Relaxed surfaces of La2Os2I (P-6m2)

Miller indices refer to the conventional cell with roughly a = 4.3 Å, c = 8.9 Å. A slab's termination, or an adsorbate's site, needn't be the most stable one. Unless it was free, the lattice is the bulk crystal's, which may come from another functional.

A (0001) slab (4 I, 8 La and 8 Os atoms), relaxed in r2SCAN with the first 14 atoms held:
20
Lattice="4.3115 0 0 0 7.4678 0 0 0 33.8006" pbc="T T F"
Os 2.156 1.245 12.36
Os 0 2.489 12.36
Os 0 4.979 12.36
Os 2.156 6.223 12.36
La 0 0 14.32
La 2.156 3.734 14.32
I 0 2.489 16.9
I 2.156 6.223 16.9
La 0 0 19.481
La 2.156 3.734 19.481
Os 2.156 1.245 21.44
Os 0 2.489 21.44
Os 0 4.979 21.44
Os 2.156 6.223 21.44
I 2.156 6.218 8.016
La 2.156 3.812 10.435
La 0 7.405 10.379
La 0 0.078 23.366
La 2.156 3.671 23.422
I 0 2.484 25.784

A (11-22) slab (6 I, 12 La and 12 Os atoms), relaxed in r2SCAN with the first 12 atoms held:
30
Lattice="7.4678 0 0 0 10.0519 0 0 0 27.0579" pbc="T T F"
La 3.734 9.048 11.448
La 0 4.583 11.715
I 6.223 1.327 12.555
Os 2.489 6.353 12.555
Os 4.979 6.353 12.555
La 0 8.123 13.396
La 3.734 3.658 13.662
I 2.489 0.403 14.503
Os 1.245 5.429 14.503
Os 6.223 5.429 14.503
La 3.734 7.199 15.343
La 0 2.734 15.61
La 7.327 6.742 7.841
I 6.433 3.535 8.459
Os 2.591 8.089 8.755
Os 5.097 8.119 8.817
La 0.096 9.966 9.518
La 3.77 5.657 9.563
I 2.495 2.314 10.57
Os 1.272 7.467 10.648
Os 6.33 7.286 10.774
Os 2.596 4.496 16.284
Os 5.006 4.315 16.41
I 6.229 9.468 16.488
La 3.829 1.816 17.54
La 0.037 6.125 17.495
Os 1.363 3.662 18.241
Os 6.325 3.693 18.303
I 2.699 8.247 18.599
La 3.593 5.04 19.217

A (10-12) slab (5 I, 10 La and 10 Os atoms), relaxed in r2SCAN with the first 8 atoms held:
25
Lattice="4.3115 0 0 0 11.7567 0 0 0 28.1368" pbc="T T F"
Os 0 5.432 11.665
Os 0 3.851 13.588
I 2.156 9.729 13.588
La 2.156 6.155 13.871
La 0 0.756 14.266
Os 2.156 3.06 14.549
Os 2.156 1.479 16.472
I 0 7.357 16.472
I 2.156 2.831 7.8
La 2.156 10.751 8.016
Os 0 8.809 8.302
La 0 5.581 8.467
Os 2.156 7.84 8.921
I 0 0.39 10.69
Os 2.156 6.154 10.76
La 0 8.614 11.064
La 2.156 3.107 11.342
La 0 3.752 16.821
La 2.156 10.073 17.053
Os 0 0.772 17.562
Os 0 10.768 19.278
I 2.156 4.846 19.571
La 2.156 1.224 19.669
Os 2.156 9.676 19.765
La 0 7.797 20.004

A (10-13) slab (6 I, 12 La and 12 Os atoms), relaxed in r2SCAN with the first 10 atoms held:
30
Lattice="4.3115 0 0 2.1558 14.4198 0 0 0 28.572" pbc="T T F"
Os 4.312 7.652 12.523
La 4.312 4.484 12.568
Os 2.156 6.685 13.306
La 2.156 9.853 13.261
I 2.156 13.411 13.698
La 2.156 1.583 14.919
Os 2.156 4.751 14.874
La 4.312 6.952 15.612
Os 4.312 3.784 15.658
I 4.312 10.511 16.049
La 4.311 10.719 7.769
Os 4.311 13.727 8.406
La 4.311 1.166 8.497
Os 2.156 12.516 8.784
I 4.311 4.865 8.955
Os 2.156 10.379 10.068
La 2.156 7.329 10.23
Os 4.311 9.677 10.926
La 4.311 12.8 11.023
I 2.156 1.96 11.389
Os 4.309 1.861 17.131
La 2.156 13.039 17.14
Os 2.159 0.909 18.118
La 2.155 4.009 18.07
I 2.156 7.608 18.441
Os 4.312 13.262 19.432
La 4.312 10.209 19.628
Os 2.156 12.145 19.734
La 4.312 0.995 20.263
I 4.311 4.303 20.742

A (0001) slab (2 I, 4 La and 4 Os atoms), relaxed in r2SCAN with the first 4 atoms held:
10
Lattice="4.3115 0 0 -2.1558 3.7339 0 0 0 31.22" pbc="T T F"
I 0 2.489 14.32
La 0 0 16.9
Os 2.156 1.245 18.86
Os 0 2.489 18.86
La 0 0 7.849
Os 2.156 1.245 9.55
Os 0 2.489 9.903
La 0 0 11.708
La 0 0 20.96
I 0 2.489 23.173
